Relaxed point defects in MgAgPd2 (Fm-3m)

Each is one defect in a periodic cell, named by the atoms that it adds and removes. Nearby atoms may have rearranged, and its site needn't be the most stable one. Unless it was free, the lattice is the bulk crystal's, which may come from another functional.

One Mg vacancy (Ag16Mg15Pd32), relaxed in r2SCAN:
63
Lattice="-6.3286 6.3286 -6.3286 6.3286 6.3286 -6.3286 6.3286 -6.3286 -6.3286" pbc="T T T"
Pd 4.778 4.798 -14.279
Pd 7.951 1.55 -14.188
Mg 3.19 3.183 -12.674
Ag 6.325 3.183 -12.677
Ag 3.146 6.308 -12.654
Ag 9.667 0.125 -12.532
Pd 7.951 -1.53 -11.107
Pd 1.678 1.584 -11.073
Pd 4.732 1.584 -11.073
Pd 7.843 1.575 -11.082
Pd 1.53 4.706 -11.107
Pd 4.745 4.744 -11.067
Pd 1.584 7.918 -11.074
Pd 1.567 -1.567 -11.039
Ag -0.125 0.125 -9.667
Ag 3.142 -3.142 -9.476
Ag 9.47 -3.148 -9.47
Mg 3.19 -0.017 -9.474
Ag 6.325 -0.02 -9.474
Mg 9.512 0.008 -9.512
Mg -0.008 3.145 -9.512
Ag 3.148 3.187 -9.47
Mg 6.306 3.175 -9.483
Ag 0.02 6.332 -9.474
Mg 3.146 6.311 -9.519
Mg 0.017 9.467 -9.474
Pd 1.518 -1.518 -7.962
Pd 1.53 1.55 -7.951
Pd 7.952 1.596 -7.952
Pd -1.596 4.705 -7.952
Pd 7.895 -4.71 -7.895
Pd 4.778 -1.622 -7.859
Pd 4.745 1.59 -7.913
Pd 4.71 4.762 -7.895
Pd -1.59 7.912 -7.913
Pd 7.846 -1.634 -7.846
Pd -1.575 1.575 -7.843
Pd 1.634 4.811 -7.846
Ag 6.357 3.19 -6.357
Ag -3.19 6.3 -6.357
Pd 6.316 -6.316 -6.316
Mg 3.184 -3.184 -6.321
Mg 0.009 -0.009 -6.289
Ag 3.146 0.004 -6.349
Mg 6.338 0.04 -6.338
Mg 3.146 3.138 -6.346
Mg -3.175 3.175 -6.306
Ag 0.02 3.183 -6.325
Mg -0.04 6.319 -6.338
Ag 6.203 -3.338 -6.203
Pd 4.754 -1.514 -4.754
Pd 1.623 -1.623 -4.733
Pd -1.584 1.584 -4.732
Pd 1.584 1.583 -4.739
Pd 4.745 1.596 -4.745
Pd -1.59 4.744 -4.745
Pd 4.744 4.651 -4.744
Ag 3.276 -3.276 -3.276
Mg 3.154 0.023 -3.154
Mg 0.017 3.183 -3.19
Ag 0.029 -0.029 -3.139
Pd 1.65 -1.65 -1.65
Pd -1.584 1.584 -1.678

One Pd vacancy (Ag16Mg16Pd31), relaxed in r2SCAN:
63
Lattice="-6.3286 6.3286 -6.3286 6.3286 6.3286 -6.3286 6.3286 -6.3286 -6.3286" pbc="T T T"
Pd 4.784 4.784 -17.391
Ag 3.184 3.184 -15.826
Pd 4.788 4.788 -14.281
Pd 4.709 1.57 -14.202
Pd 1.57 4.709 -14.202
Ag 6.333 3.184 -12.677
Mg 9.472 3.177 -12.67
Ag 3.184 6.333 -12.677
Mg 3.177 9.472 -12.67
Mg 0.03 0.03 -12.627
Ag 3.065 0.099 -12.558
Ag 0.099 3.065 -12.558
Mg 3.134 3.134 -12.627
Mg 6.316 6.316 -12.636
Pd 4.709 -1.545 -11.087
Pd 4.821 1.582 -11.075
Pd 7.911 1.582 -11.075
Pd 11.001 1.582 -11.075
Pd -1.545 4.709 -11.087
Pd 4.709 4.709 -11.063
Pd 1.582 4.821 -11.075
Pd 1.582 7.911 -11.075
Pd 1.582 11.001 -11.075
Ag 0.099 0.099 -9.592
Ag 3.065 3.065 -9.592
Ag 3.184 -3.169 -9.473
Mg 3.134 0.03 -9.523
Ag 6.333 -0.02 -9.473
Mg 9.472 -0.012 -9.48
Mg 0.03 3.134 -9.523
Ag -3.169 3.184 -9.473
Mg 6.349 3.177 -9.48
Ag -0.02 6.333 -9.473
Mg 3.177 6.349 -9.48
Ag 6.309 6.309 -9.497
Mg -0.012 9.472 -9.48
Pd 4.705 4.705 -7.952
Pd 4.784 -4.734 -7.873
Pd 4.788 -1.623 -7.869
Pd 1.57 -1.545 -7.948
Pd -1.545 1.57 -7.948
Pd 4.709 1.595 -7.948
Pd 7.911 1.582 -7.911
Pd 1.595 4.709 -7.948
Pd -4.734 4.784 -7.873
Pd -1.623 4.788 -7.869
Pd 1.582 7.911 -7.911
Pd 1.582 1.582 -7.837
Ag 3.184 -0.02 -6.324
Mg 6.316 0.021 -6.341
Ag -0.02 3.184 -6.324
Mg 3.177 3.177 -6.308
Ag 6.309 3.16 -6.349
Mg 0.021 6.316 -6.341
Ag 3.16 6.309 -6.349
Pd 1.582 -1.582 -4.746
Pd -1.582 1.582 -4.746
Pd 1.582 1.582 -4.746
Pd 4.746 1.582 -4.746
Pd 1.582 4.746 -4.746
Mg 3.177 -0.012 -3.185
Mg -0.012 3.177 -3.185
Pd 1.582 1.582 -1.656

One Ag vacancy (Ag15Mg16Pd32), relaxed in r2SCAN:
63
Lattice="-6.3286 6.3286 -6.3286 6.3286 6.3286 -6.3286 6.3286 -6.3286 -6.3286" pbc="T T T"
Pd 4.766 4.766 -17.384
Pd 4.766 4.766 -14.259
Pd 7.892 1.602 -14.22
Pd 7.892 4.727 -14.22
Pd 1.602 7.892 -14.22
Pd 4.727 7.892 -14.22
Mg 3.164 3.164 -12.718
Ag 3.164 0.044 -12.613
Ag 0.044 3.164 -12.613
Ag 6.285 3.164 -12.613
Ag 3.164 6.285 -12.613
Pd 7.892 -1.563 -11.056
Pd 7.93 1.563 -11.094
Pd 11.056 1.563 -11.094
Pd -1.563 7.892 -11.056
Pd 1.563 7.93 -11.094
Pd 1.563 11.056 -11.094
Pd 1.692 1.692 -10.966
Pd 4.637 1.692 -10.966
Pd 1.692 4.637 -10.966
Pd 4.637 4.637 -10.966
Mg 3.164 -0.061 -9.493
Ag 0.044 0.044 -9.493
Ag 6.285 0.044 -9.493
Mg 9.493 0 -9.493
Mg -0.061 3.164 -9.493
Mg 6.389 3.164 -9.493
Ag 0.044 6.285 -9.493
Ag 6.285 6.285 -9.493
Mg 3.164 6.389 -9.493
Mg 0 9.493 -9.493
Pd 1.692 1.692 -8.02
Pd 4.637 1.692 -8.02
Pd 1.692 4.637 -8.02
Pd 4.637 4.637 -8.02
Pd 4.766 -4.727 -7.892
Pd 4.766 -1.602 -7.892
Pd 7.892 -1.563 -7.93
Pd -4.727 4.766 -7.892
Pd -1.602 4.766 -7.892
Pd -1.563 7.892 -7.93
Ag 3.164 0.044 -6.372
Ag 0.044 3.164 -6.372
Ag 6.285 3.164 -6.372
Ag 3.164 6.285 -6.372
Mg 3.164 -3.164 -6.329
Mg 0 0 -6.329
Mg 6.329 0 -6.329
Mg -3.164 3.164 -6.329
Mg 3.164 3.164 -6.268
Mg 0 6.329 -6.329
Pd 1.602 -1.563 -4.766
Pd 4.727 -1.563 -4.766
Pd -1.563 1.602 -4.766
Pd -1.563 4.727 -4.766
Pd 1.563 1.563 -4.727
Ag 3.164 -3.164 -3.164
Mg 3.164 0 -3.164
Ag -3.164 3.164 -3.164
Mg 0 3.164 -3.164
Ag 3.164 3.164 -3.164
Pd 1.563 1.563 -1.602
Mg 0 0 0
